Relaxed structures from a DFT study of an adlayer of N(CH3)2 on Si-terminated C54-TiSi2(111)

They can include metastable forms and reference structures, such as a clean host or a free molecule. Learned potentials proposed many of the starting structures, and made any amorphous part.

A slab (C2H6NSi48Ti24), relaxed in rev-vdW-DF2 with the first 30 atoms held:
81
Lattice="11.8869 0 0 -3.2621 11.4608 0 0 0 25" pbc="T T F"
Si 0.07 2.651 6
Si 6.014 2.651 6
Si 2.945 6.471 6
Si 8.889 6.471 6
Si -0.123 10.292 6
Si 5.82 10.292 6
Si 3.042 1.896 6.934
Si 8.986 1.896 6.934
Si -0.026 5.716 6.934
Si 5.917 5.716 6.934
Si 2.849 9.536 6.934
Si 8.792 9.536 6.934
Ti 5.072 0.384 7.256
Ti 11.016 0.384 7.256
Ti 2.004 4.204 7.256
Ti 7.947 4.204 7.256
Ti -1.065 8.024 7.256
Ti 4.879 8.024 7.256
Ti -0.968 3.448 8.19
Ti 4.975 3.448 8.19
Ti 1.907 7.269 8.19
Ti 7.85 7.269 8.19
Ti -1.162 11.089 8.19
Ti 4.782 11.089 8.19
Si 1.062 1.936 8.512
Si 7.005 1.936 8.512
Si 3.937 5.757 8.512
Si 9.88 5.757 8.512
Si 0.868 9.577 8.512
Si 6.812 9.577 8.512
Si 9.933 1.195 9.448
Si 3.999 1.217 9.457
Si 0.926 5.034 9.457
Si 6.871 5.028 9.459
Si 3.804 8.842 9.456
Si -2.142 8.851 9.457
Si 8.865 3.444 9.721
Si 2.907 3.46 9.74
Si -0.152 7.277 9.72
Si 5.799 7.271 9.731
Si 2.729 11.088 9.731
Si 8.664 11.094 9.723
Si 5.912 2.705 10.544
Si 8.759 6.518 10.538
Si -0.238 10.338 10.545
Si -0.045 2.728 10.575
Si 2.826 6.508 10.551
Si 5.688 10.326 10.552
Ti 1.982 1.186 11.119
Ti 7.948 1.181 11.124
Ti -1.089 5.015 11.094
Ti 4.865 4.998 11.125
Ti 1.803 8.822 11.114
Ti 7.741 8.816 11.127
Ti 4.944 0.435 11.897
Ti 10.879 0.408 11.904
Ti 7.83 4.25 11.899
Ti -1.201 8.079 11.892
Ti 4.738 8.08 11.896
Ti 1.859 4.249 11.98
Si 3.857 2.74 12.175
Si 9.857 2.761 12.232
Si 0.767 6.577 12.212
Si -2.307 10.361 12.232
Si 6.689 6.554 12.261
Si 3.635 10.384 12.262
Si 0.288 2.361 12.933
Si 6.181 2.573 12.908
Si 3.099 6.441 12.916
Si 9.023 6.436 12.896
Si 0.026 10.237 12.911
Si 5.97 10.234 12.92
N 1.084 3.497 14.095
H -0.573 4.825 14.241
H 2.614 2.067 14.513
C 0.223 4.412 14.873
C 2.083 2.892 15.007
H 2.82 3.656 15.305
H 0.83 5.245 15.263
H -0.238 3.878 15.724
H 1.586 2.5 15.912

A slab (C2H6NSi48Ti24), relaxed in rev-vdW-DF2 with the first 30 atoms held:
81
Lattice="11.8869 0 0 -3.2621 11.4608 0 0 0 25" pbc="T T F"
Si 0.07 2.651 6
Si 6.014 2.651 6
Si 2.945 6.471 6
Si 8.889 6.471 6
Si -0.123 10.292 6
Si 5.82 10.292 6
Si 3.042 1.896 6.934
Si 8.986 1.896 6.934
Si -0.026 5.716 6.934
Si 5.917 5.716 6.934
Si 2.849 9.536 6.934
Si 8.792 9.536 6.934
Ti 5.072 0.384 7.256
Ti 11.016 0.384 7.256
Ti 2.004 4.204 7.256
Ti 7.947 4.204 7.256
Ti -1.065 8.024 7.256
Ti 4.879 8.024 7.256
Ti -0.968 3.448 8.19
Ti 4.975 3.448 8.19
Ti 1.907 7.269 8.19
Ti 7.85 7.269 8.19
Ti -1.162 11.089 8.19
Ti 4.782 11.089 8.19
Si 1.062 1.936 8.512
Si 7.005 1.936 8.512
Si 3.937 5.757 8.512
Si 9.88 5.757 8.512
Si 0.868 9.577 8.512
Si 6.812 9.577 8.512
Si 3.995 1.208 9.455
Si 9.936 1.213 9.455
Si 0.927 5.034 9.47
Si 6.868 5.033 9.452
Si -2.155 8.866 9.454
Si 3.799 8.854 9.451
Si 2.918 3.45 9.728
Si 8.855 3.447 9.729
Si 5.798 7.282 9.735
Si 2.729 11.097 9.729
Si 8.663 11.102 9.739
Si -0.185 7.287 9.762
Si -0.055 2.699 10.54
Si 5.894 2.695 10.536
Si 2.86 6.53 10.504
Si 8.781 6.528 10.508
Si -0.243 10.325 10.514
Si 5.701 10.342 10.537
Ti 1.986 1.173 11.127
Ti 7.935 1.187 11.12
Ti -1.079 5.007 11.113
Ti 4.864 4.992 11.105
Ti 1.806 8.815 11.133
Ti 7.736 8.812 11.136
Ti 4.944 0.468 11.88
Ti 10.847 0.461 11.895
Ti 1.868 4.258 11.895
Ti 7.788 4.28 11.884
Ti 4.714 8.114 11.88
Ti -1.201 8.089 12.026
Si 3.805 2.74 12.247
Si 9.744 2.771 12.262
Si 6.595 6.558 12.277
Si -2.381 10.389 12.274
Si 3.595 10.401 12.273
Si 0.728 6.534 12.443
Si 3.12 6.377 12.845
Si 0.2 2.61 12.896
Si 6.144 2.619 12.898
Si 8.883 6.508 12.851
Si 5.932 10.261 12.898
Si -0.075 10.399 12.851
N -0.003 7.139 13.996
H -1.097 5.329 14.277
H 1.392 8.729 14.261
C -0.622 6.123 14.867
C 0.781 8.038 14.856
H 0.148 5.653 15.509
H -1.385 6.589 15.515
H 1.466 7.453 15.499
H 0.111 8.625 15.507

A slab (C2H6NSi48Ti24), relaxed in rev-vdW-DF2 with the first 30 atoms held:
81
Lattice="11.8869 0 0 -3.2621 11.4608 0 0 0 25" pbc="T T F"
Si 0.07 2.651 6
Si 6.014 2.651 6
Si 2.945 6.471 6
Si 8.889 6.471 6
Si -0.123 10.292 6
Si 5.82 10.292 6
Si 3.042 1.896 6.934
Si 8.986 1.896 6.934
Si -0.026 5.716 6.934
Si 5.917 5.716 6.934
Si 2.849 9.536 6.934
Si 8.792 9.536 6.934
Ti 5.072 0.384 7.256
Ti 11.016 0.384 7.256
Ti 2.004 4.204 7.256
Ti 7.947 4.204 7.256
Ti -1.065 8.024 7.256
Ti 4.879 8.024 7.256
Ti -0.968 3.448 8.19
Ti 4.975 3.448 8.19
Ti 1.907 7.269 8.19
Ti 7.85 7.269 8.19
Ti -1.162 11.089 8.19
Ti 4.782 11.089 8.19
Si 1.062 1.936 8.512
Si 7.005 1.936 8.512
Si 3.937 5.757 8.512
Si 9.88 5.757 8.512
Si 0.868 9.577 8.512
Si 6.812 9.577 8.512
Si 3.998 1.232 9.46
Si 9.945 1.215 9.455
Si 0.922 5.031 9.451
Si 6.873 5.026 9.452
Si -2.132 8.846 9.458
Si 3.798 8.858 9.454
Si 2.912 3.461 9.701
Si 8.864 3.458 9.744
Si -0.147 7.266 9.732
Si 5.792 7.272 9.72
Si 2.71 11.117 9.738
Si 8.676 11.091 9.732
Si -0.049 2.691 10.539
Si 2.815 6.52 10.538
Si 8.773 6.507 10.545
Si -0.246 10.344 10.541
Si 5.739 10.358 10.542
Si 5.911 2.725 10.594
Ti 1.999 1.185 11.131
Ti 7.953 1.192 11.123
Ti -1.068 4.991 11.13
Ti 4.856 5.017 11.068
Ti 1.797 8.818 11.126
Ti 7.754 8.807 11.114
Ti 10.88 0.433 11.901
Ti 7.781 4.211 11.934
Ti 1.876 4.25 11.881
Ti -1.212 8.063 11.9
Ti 4.761 8.058 11.899
Ti 4.986 0.425 12.054
Si 3.698 10.346 12.122
Si 3.917 2.793 12.164
Si 6.709 6.538 12.24
Si 9.765 2.733 12.288
Si 0.759 6.553 12.254
Si -2.314 10.373 12.264
Si 0.218 2.597 12.897
Si 3.1 6.406 12.895
Si 9.036 6.37 12.906
Si 0.018 10.186 12.893
Si 6.028 10.157 12.899
Si 6.151 2.527 13.092
N 5.712 1.153 14.232
H 7.738 0.533 14.396
H 3.733 1.845 14.641
C 6.811 0.523 14.985
C 4.58 1.376 15.159
H 3.299 10.938 15.23
H 4.242 0.407 15.559
H 6.992 1.072 15.927
H 4.888 2.021 16.002

A slab (C6H18N3Si48Ti24), relaxed in rev-vdW-DF2 with the first 30 atoms held:
99
Lattice="11.8869 0 0 -3.2621 11.4608 0 0 0 25" pbc="T T F"
Si 0.07 2.651 6
Si 6.014 2.651 6
Si 2.945 6.471 6
Si 8.889 6.471 6
Si -0.123 10.292 6
Si 5.82 10.292 6
Si 3.042 1.896 6.934
Si 8.986 1.896 6.934
Si -0.026 5.716 6.934
Si 5.917 5.716 6.934
Si 2.849 9.536 6.934
Si 8.792 9.536 6.934
Ti 5.072 0.384 7.256
Ti 11.016 0.384 7.256
Ti 2.004 4.204 7.256
Ti 7.947 4.204 7.256
Ti -1.065 8.024 7.256
Ti 4.879 8.024 7.256
Ti -0.968 3.448 8.19
Ti 4.975 3.448 8.19
Ti 1.907 7.269 8.19
Ti 7.85 7.269 8.19
Ti -1.162 11.089 8.19
Ti 4.782 11.089 8.19
Si 1.062 1.936 8.512
Si 7.005 1.936 8.512
Si 3.937 5.757 8.512
Si 9.88 5.757 8.512
Si 0.868 9.577 8.512
Si 6.812 9.577 8.512
Si 3.982 1.199 9.444
Si 6.858 5.019 9.444
Si -2.155 8.839 9.444
Si 9.937 1.212 9.454
Si 0.925 5.032 9.454
Si 3.8 8.852 9.454
Si 2.921 3.452 9.712
Si 8.85 3.456 9.732
Si -0.162 7.277 9.732
Si 5.797 7.272 9.713
Si 2.713 11.097 9.732
Si 8.671 11.092 9.712
Si -0.034 2.694 10.549
Si 2.842 6.514 10.549
Si 5.716 10.334 10.549
Si 5.89 2.718 10.565
Si 8.766 6.539 10.566
Si -0.247 10.359 10.566
Ti 1.992 1.192 11.096
Ti 7.921 1.165 11.119
Ti -1.091 4.985 11.119
Ti 4.866 5.012 11.096
Ti 1.784 8.806 11.119
Ti 7.741 8.832 11.096
Ti 10.915 0.408 11.892
Ti 1.903 4.229 11.892
Ti 4.778 8.049 11.892
Ti 4.948 0.396 11.996
Ti 7.823 4.215 11.996
Ti -1.189 8.036 11.997
Si 9.813 2.686 12.146
Si 0.801 6.507 12.145
Si 3.676 10.327 12.146
Si 3.927 2.762 12.206
Si 6.803 6.582 12.207
Si -2.209 10.402 12.207
Si 6.254 2.36 12.916
Si 0.242 2.583 12.921
Si 9.129 6.178 12.918
Si 3.117 6.403 12.921
Si 0.118 10.001 12.918
Si 5.992 10.223 12.921
N 7.041 3.472 14.108
N -1.969 7.294 14.107
N 0.906 11.117 14.107
H 2.531 1.007 14.247
H 5.404 4.822 14.249
H 8.28 8.643 14.248
H 8.569 2.04 14.511
H -0.438 5.865 14.51
H 2.44 9.691 14.513
C 3.317 0.578 14.881
C 6.189 4.393 14.883
C 9.068 8.217 14.881
C 8.031 2.854 15.016
C -0.975 6.681 15.013
C 1.898 10.503 15.016
H 3.932 1.403 15.279
H 8.767 3.612 15.334
H 6.804 5.218 15.281
H -0.238 7.442 15.325
H -2.204 9.045 15.274
H 2.63 11.265 15.335
H 2.844 0.049 15.73
H 5.716 3.863 15.731
H 8.598 7.691 15.732
H 7.528 2.446 15.913
H -1.474 6.277 15.914
H 1.396 10.094 15.913

A slab (C6H18N3Si48Ti24), relaxed in rev-vdW-DF2 with the first 30 atoms held:
99
Lattice="11.8869 0 0 -3.2621 11.4608 0 0 0 25" pbc="T T F"
Si 0.07 2.651 6
Si 6.014 2.651 6
Si 2.945 6.471 6
Si 8.889 6.471 6
Si -0.123 10.292 6
Si 5.82 10.292 6
Si 3.042 1.896 6.934
Si 8.986 1.896 6.934
Si -0.026 5.716 6.934
Si 5.917 5.716 6.934
Si 2.849 9.536 6.934
Si 8.792 9.536 6.934
Ti 5.072 0.384 7.256
Ti 11.016 0.384 7.256
Ti 2.004 4.204 7.256
Ti 7.947 4.204 7.256
Ti -1.065 8.024 7.256
Ti 4.879 8.024 7.256
Ti -0.968 3.448 8.19
Ti 4.975 3.448 8.19
Ti 1.907 7.269 8.19
Ti 7.85 7.269 8.19
Ti -1.162 11.089 8.19
Ti 4.782 11.089 8.19
Si 1.062 1.936 8.512
Si 7.005 1.936 8.512
Si 3.937 5.757 8.512
Si 9.88 5.757 8.512
Si 0.868 9.577 8.512
Si 6.812 9.577 8.512
Si 3.994 1.2 9.445
Si 9.924 1.209 9.444
Si -2.133 8.849 9.448
Si 3.79 8.831 9.442
Si 0.92 5.019 9.453
Si 6.864 5.027 9.452
Si 2.918 3.448 9.73
Si 8.86 3.459 9.731
Si -0.143 7.269 9.716
Si 5.788 7.274 9.696
Si 2.729 11.094 9.717
Si 8.653 11.099 9.734
Si -0.023 2.729 10.576
Si 5.922 2.735 10.594
Si 2.796 6.482 10.556
Si 8.768 6.489 10.551
Si -0.216 10.332 10.562
Si 5.708 10.358 10.578
Ti 2.001 1.177 11.12
Ti 7.938 1.202 11.123
Ti -1.094 5.003 11.092
Ti 4.839 5.005 11.073
Ti 1.812 8.807 11.123
Ti 7.744 8.803 11.083
Ti 4.989 0.382 11.923
Ti 4.747 8.018 11.881
Ti -1.174 8.059 11.882
Ti 10.9 0.365 12.025
Ti 1.895 4.222 11.968
Ti 7.827 4.241 11.961
Si -2.234 10.34 12.127
Si 3.966 2.73 12.165
Si 9.904 2.74 12.174
Si 0.775 6.543 12.215
Si 6.73 6.537 12.16
Si 3.765 10.357 12.2
Si 0.362 2.322 12.927
Si 3.096 6.45 12.927
Si 9.052 6.469 12.922
Si 6.091 9.892 12.919
Si 0.083 10.188 12.944
Si 6.328 2.327 12.964
N 1.107 3.486 14.1
N 6.938 3.66 14.064
H 5.056 4.655 14.085
N 6.94 10.927 14.132
H -0.584 4.769 14.219
H 8.552 0.756 14.39
H 8.481 9.477 14.411
H 2.691 2.123 14.523
H 8.834 2.853 14.579
C 5.916 4.479 14.743
C 0.218 4.383 14.861
C 9.364 0.32 14.985
C 2.113 2.915 15.02
C 8.01 3.4 15.044
H 6.347 5.456 15.019
C 7.954 10.257 14.975
H 0.796 5.238 15.25
H 2.809 3.708 15.344
H 8.693 10.998 15.324
H 9.978 1.129 15.415
H 8.405 4.368 15.398
H -0.235 3.844 15.716
H 5.566 3.97 15.661
H 5.659 11.195 15.813
H 1.621 2.489 15.915
H 7.629 2.835 15.916
H 7.471 9.791 15.854

A slab (C6H18N3Si48Ti24), relaxed in rev-vdW-DF2 with the first 30 atoms held:
99
Lattice="11.8869 0 0 -3.2621 11.4608 0 0 0 25" pbc="T T F"
Si 0.07 2.651 6
Si 6.014 2.651 6
Si 2.945 6.471 6
Si 8.889 6.471 6
Si -0.123 10.292 6
Si 5.82 10.292 6
Si 3.042 1.896 6.934
Si 8.986 1.896 6.934
Si -0.026 5.716 6.934
Si 5.917 5.716 6.934
Si 2.849 9.536 6.934
Si 8.792 9.536 6.934
Ti 5.072 0.384 7.256
Ti 11.016 0.384 7.256
Ti 2.004 4.204 7.256
Ti 7.947 4.204 7.256
Ti -1.065 8.024 7.256
Ti 4.879 8.024 7.256
Ti -0.968 3.448 8.19
Ti 4.975 3.448 8.19
Ti 1.907 7.269 8.19
Ti 7.85 7.269 8.19
Ti -1.162 11.089 8.19
Ti 4.782 11.089 8.19
Si 1.062 1.936 8.512
Si 7.005 1.936 8.512
Si 3.937 5.757 8.512
Si 9.88 5.757 8.512
Si 0.868 9.577 8.512
Si 6.812 9.577 8.512
Si 6.873 5.035 9.448
Si 3.794 8.838 9.447
Si 3.995 1.203 9.46
Si 9.94 1.208 9.455
Si 0.923 5.008 9.452
Si -2.148 8.851 9.456
Si 2.924 3.448 9.724
Si 8.864 3.451 9.714
Si -0.143 7.262 9.719
Si 5.791 7.278 9.742
Si 2.729 11.091 9.716
Si 8.666 11.102 9.739
Si 5.893 2.69 10.547
Si -0.232 10.34 10.543
Si -0.06 2.677 10.57
Si 2.831 6.537 10.575
Si 8.778 6.526 10.582
Si 5.712 10.371 10.564
Ti 1.99 1.169 11.129
Ti 7.93 1.189 11.092
Ti -1.067 5.01 11.136
Ti 4.875 5.001 11.123
Ti 1.805 8.829 11.101
Ti 7.725 8.827 11.111
Ti 4.966 0.412 11.9
Ti 1.885 4.217 11.906
Ti 7.835 4.249 11.872
Ti -1.197 8.025 11.896
Ti 10.886 0.428 11.974
Ti 4.777 8.02 12.013
Si 3.847 2.701 12.237
Si 9.797 2.754 12.219
Si 6.869 6.538 12.198
Si 0.857 6.576 12.234
Si -2.28 10.347 12.176
Si 3.74 10.395 12.201
Si 0.245 2.612 12.945
Si 6.176 2.611 12.911
Si 3.171 6.17 12.932
Si 6.07 10.018 12.918
Si 0.041 10.196 12.903
Si 9.17 6.26 13.155
N 4.004 7.267 14.112
N 6.848 11.135 14.111
H 8.461 1.008 14.252
H 2.405 8.659 14.277
H 5.496 5.791 14.486
H 8.365 9.693 14.52
C 9.255 0.593 14.885
N 9.324 6.063 14.881
C 3.18 8.2 14.903
H 7.822 4.597 15.021
C 4.989 6.616 15.004
H -1.019 7.486 15.004
C 7.84 10.519 15.019
H 9.864 1.426 15.274
H 5.751 7.351 15.317
H 3.819 9.002 15.31
H 8.585 11.274 15.325
H 8.791 0.064 15.74
C 8.566 5.101 15.657
C -1.568 6.785 15.652
H 2.696 7.671 15.745
H 4.486 6.215 15.903
H 7.339 10.125 15.924
H 9.228 4.322 16.085
H -0.833 6.092 16.107
H 8.037 5.592 16.498
H -2.038 7.366 16.47

A slab (C6H18N3Si48Ti24), relaxed in rev-vdW-DF2 with the first 30 atoms held:
99
Lattice="11.8869 0 0 -3.2621 11.4608 0 0 0 25" pbc="T T F"
Si 0.07 2.651 6
Si 6.014 2.651 6
Si 2.945 6.471 6
Si 8.889 6.471 6
Si -0.123 10.292 6
Si 5.82 10.292 6
Si 3.042 1.896 6.934
Si 8.986 1.896 6.934
Si -0.026 5.716 6.934
Si 5.917 5.716 6.934
Si 2.849 9.536 6.934
Si 8.792 9.536 6.934
Ti 5.072 0.384 7.256
Ti 11.016 0.384 7.256
Ti 2.004 4.204 7.256
Ti 7.947 4.204 7.256
Ti -1.065 8.024 7.256
Ti 4.879 8.024 7.256
Ti -0.968 3.448 8.19
Ti 4.975 3.448 8.19
Ti 1.907 7.269 8.19
Ti 7.85 7.269 8.19
Ti -1.162 11.089 8.19
Ti 4.782 11.089 8.19
Si 1.062 1.936 8.512
Si 7.005 1.936 8.512
Si 3.937 5.757 8.512
Si 9.88 5.757 8.512
Si 0.868 9.577 8.512
Si 6.812 9.577 8.512
Si 3.988 1.202 9.445
Si 6.864 5.027 9.449
Si -2.138 8.836 9.438
Si 3.79 8.843 9.437
Si 9.933 1.214 9.457
Si 0.919 5.011 9.456
Si 2.923 3.448 9.71
Si 8.857 3.46 9.734
Si -0.143 7.264 9.72
Si 5.787 7.276 9.699
Si 2.719 11.102 9.736
Si 8.665 11.092 9.73
Si 2.803 6.49 10.547
Si -0.045 2.676 10.559
Si 5.903 2.736 10.586
Si 8.766 6.481 10.561
Si -0.213 10.37 10.575
Si 5.733 10.372 10.577
Ti 1.988 1.186 11.096
Ti 7.916 1.196 11.117
Ti -1.082 4.978 11.124
Ti 4.845 5.015 11.071
Ti 1.81 8.806 11.123
Ti 7.758 8.815 11.084
Ti 1.901 4.227 11.889
Ti -1.177 8.03 11.897
Ti 4.748 8.02 11.878
Ti 4.984 0.385 12.024
Ti 10.912 0.379 11.988
Ti 7.803 4.259 11.957
Si 3.939 2.747 12.189
Si 9.806 2.707 12.171
Si 0.768 6.503 12.231
Si 6.736 6.556 12.169
Si -2.169 10.383 12.156
Si 3.792 10.352 12.151
Si 6.319 2.363 12.95
Si 0.25 2.606 12.929
Si 3.084 6.436 12.92
Si 9.061 6.446 12.94
Si 6.123 9.879 12.92
Si 0.137 9.953 12.929
N 6.92 3.677 14.069
H 5.034 4.67 14.088
N 6.948 10.939 14.13
N 0.934 11.084 14.105
H 2.553 0.967 14.248
H 8.543 0.746 14.371
H 8.509 9.513 14.417
H 2.475 9.665 14.501
H 8.81 2.861 14.595
C 5.893 4.492 14.746
C 3.34 0.54 14.883
C 9.355 0.321 14.974
H 6.324 5.467 15.029
C 7.968 10.287 14.978
C 1.923 10.464 15.014
C 7.983 3.407 15.055
H 3.952 1.367 15.281
H 8.693 11.041 15.328
H 2.644 11.229 15.349
H 9.954 1.139 15.409
H 8.379 4.37 15.419
H 2.872 0.006 15.731
H 5.538 3.98 15.66
H 5.652 11.193 15.801
H 7.592 2.836 15.92
H 7.49 9.815 15.857
H 1.418 10.036 15.899

A slab (C8H24N4Si48Ti24), relaxed in rev-vdW-DF2 with the first 30 atoms held:
108
Lattice="11.8869 0 0 -3.2621 11.4608 0 0 0 25" pbc="T T F"
Si 0.07 2.651 6
Si 6.014 2.651 6
Si 2.945 6.471 6
Si 8.889 6.471 6
Si -0.123 10.292 6
Si 5.82 10.292 6
Si 3.042 1.896 6.934
Si 8.986 1.896 6.934
Si -0.026 5.716 6.934
Si 5.917 5.716 6.934
Si 2.849 9.536 6.934
Si 8.792 9.536 6.934
Ti 5.072 0.384 7.256
Ti 11.016 0.384 7.256
Ti 2.004 4.204 7.256
Ti 7.947 4.204 7.256
Ti -1.065 8.024 7.256
Ti 4.879 8.024 7.256
Ti -0.968 3.448 8.19
Ti 4.975 3.448 8.19
Ti 1.907 7.269 8.19
Ti 7.85 7.269 8.19
Ti -1.162 11.089 8.19
Ti 4.782 11.089 8.19
Si 1.062 1.936 8.512
Si 7.005 1.936 8.512
Si 3.937 5.757 8.512
Si 9.88 5.757 8.512
Si 0.868 9.577 8.512
Si 6.812 9.577 8.512
Si 9.939 1.212 9.449
Si 6.86 5.015 9.444
Si -2.151 8.84 9.446
Si 3.983 1.198 9.452
Si 0.915 5.029 9.453
Si 3.802 8.85 9.457
Si 2.923 3.451 9.714
Si 8.861 3.456 9.734
Si -0.157 7.279 9.735
Si 5.8 7.271 9.715
Si 2.718 11.097 9.734
Si 8.674 11.093 9.713
Si 2.842 6.513 10.548
Si -0.043 2.698 10.574
Si 5.897 2.717 10.567
Si 8.77 6.537 10.561
Si 5.722 10.336 10.552
Si -0.246 10.366 10.568
Ti 1.989 1.203 11.13
Ti 7.934 1.172 11.119
Ti -1.095 4.988 11.113
Ti 4.874 5.008 11.098
Ti 1.787 8.804 11.121
Ti 7.746 8.825 11.104
Ti 10.93 0.419 11.882
Ti 1.875 4.196 11.89
Ti 4.781 8.043 11.897
Ti 4.963 0.391 12
Ti 7.846 4.2 12.001
Ti -1.182 8.037 11.999
Si 0.8 6.494 12.147
Si 3.693 10.33 12.147
Si 9.911 2.693 12.176
Si 3.932 2.761 12.217
Si 6.806 6.569 12.204
Si -2.208 10.403 12.216
Si 6.26 2.364 12.92
Si 9.126 6.189 12.914
Si 3.115 6.375 12.916
Si 0.117 10.008 12.918
Si 6.011 10.223 12.922
Si 0.307 2.508 13.156
N 7.076 3.46 14.112
N -1.96 7.286 14.114
N 0.942 11.088 14.116
H 2.59 1 14.305
H 5.463 4.835 14.28
H 8.31 8.659 14.268
H 8.575 1.993 14.481
H -0.459 5.824 14.495
H 2.441 9.615 14.477
C 3.386 0.556 14.915
N 0.364 2.392 14.904
C 6.249 4.388 14.903
C 9.093 8.216 14.896
H 10.881 0.801 15.013
C 8.068 2.818 15
C -0.975 6.645 15.011
C 1.93 10.434 15
H 1.744 3.97 15.068
H 4.025 1.368 15.305
H 8.83 3.557 15.305
H 6.881 5.201 15.3
H -0.222 7.387 15.328
H -2.164 9.031 15.294
H 2.688 11.17 15.319
C -0.384 1.421 15.677
C 1.173 3.282 15.713
H 8.617 7.691 15.745
H 2.927 0.028 15.773
H 5.777 3.86 15.753
H 7.574 2.419 15.906
H -1.479 6.241 15.91
H 1.43 10.026 15.899
H 0.294 0.744 16.236
H 1.895 2.72 16.338
H 10.843 1.915 16.418
H 0.546 3.889 16.398

A slab (C8H24N4Si48Ti24), relaxed in rev-vdW-DF2 with the first 30 atoms held:
108
Lattice="11.8869 0 0 -3.2621 11.4608 0 0 0 25" pbc="T T F"
Si 0.07 2.651 6
Si 6.014 2.651 6
Si 2.945 6.471 6
Si 8.889 6.471 6
Si -0.123 10.292 6
Si 5.82 10.292 6
Si 3.042 1.896 6.934
Si 8.986 1.896 6.934
Si -0.026 5.716 6.934
Si 5.917 5.716 6.934
Si 2.849 9.536 6.934
Si 8.792 9.536 6.934
Ti 5.072 0.384 7.256
Ti 11.016 0.384 7.256
Ti 2.004 4.204 7.256
Ti 7.947 4.204 7.256
Ti -1.065 8.024 7.256
Ti 4.879 8.024 7.256
Ti -0.968 3.448 8.19
Ti 4.975 3.448 8.19
Ti 1.907 7.269 8.19
Ti 7.85 7.269 8.19
Ti -1.162 11.089 8.19
Ti 4.782 11.089 8.19
Si 1.062 1.936 8.512
Si 7.005 1.936 8.512
Si 3.937 5.757 8.512
Si 9.88 5.757 8.512
Si 0.868 9.577 8.512
Si 6.812 9.577 8.512
Si 3.982 1.209 9.44
Si 9.925 1.209 9.441
Si 0.913 5.018 9.449
Si 6.857 5.018 9.449
Si -2.146 8.84 9.432
Si 3.798 8.84 9.432
Si 2.918 3.455 9.729
Si 8.861 3.455 9.729
Si -0.151 7.271 9.698
Si 5.793 7.271 9.698
Si 2.718 11.103 9.735
Si 8.662 11.103 9.735
Si 2.805 6.471 10.548
Si 8.749 6.473 10.548
Si -0.025 2.732 10.592
Si 5.919 2.732 10.592
Si -0.201 10.372 10.577
Si 5.743 10.372 10.576
Ti 1.991 1.194 11.121
Ti 7.935 1.194 11.122
Ti -1.107 5.001 11.079
Ti 4.837 5.001 11.079
Ti 1.817 8.797 11.089
Ti 7.76 8.797 11.089
Ti -1.184 8.015 11.876
Ti 4.76 8.014 11.876
Ti 4.995 0.358 12.041
Ti 10.939 0.358 12.041
Ti 1.886 4.235 11.954
Ti 7.829 4.236 11.954
Si -2.141 10.347 12.128
Si 3.802 10.346 12.126
Si 3.962 2.72 12.163
Si 9.905 2.72 12.164
Si 0.782 6.526 12.164
Si 6.727 6.526 12.164
Si 3.091 6.469 12.924
Si 9.036 6.467 12.925
Si 0.18 9.869 12.92
Si 6.122 9.87 12.919
Si 0.409 2.328 12.958
Si 6.352 2.328 12.958
N 0.995 3.656 14.071
N 6.937 3.657 14.071
H -0.894 4.64 14.079
H 5.047 4.638 14.079
N 1.024 10.917 14.135
N 6.965 10.916 14.136
H 2.632 0.743 14.384
H 8.575 0.745 14.385
H 2.574 9.478 14.414
H 8.513 9.474 14.413
H 2.887 2.85 14.59
H 8.834 2.86 14.591
C -0.037 4.466 14.743
C 5.903 4.466 14.743
C 3.438 0.304 14.984
C 9.381 0.304 14.985
H 0.385 5.445 15.027
H 6.324 5.446 15.027
C 2.035 10.249 14.981
C 7.976 10.246 14.981
C 2.063 3.4 15.052
C 8.006 3.405 15.053
H 2.765 10.995 15.342
H 8.707 10.991 15.341
H 4.046 1.113 15.425
H 9.99 1.112 15.426
H 2.458 4.369 15.405
H 8.395 4.376 15.407
H -0.393 3.953 15.658
H 5.548 3.953 15.658
H -0.272 11.174 15.807
H 5.669 11.175 15.808
H 1.68 2.837 15.927
H 7.625 2.84 15.927
H 1.55 9.772 15.853
H 7.491 9.77 15.854
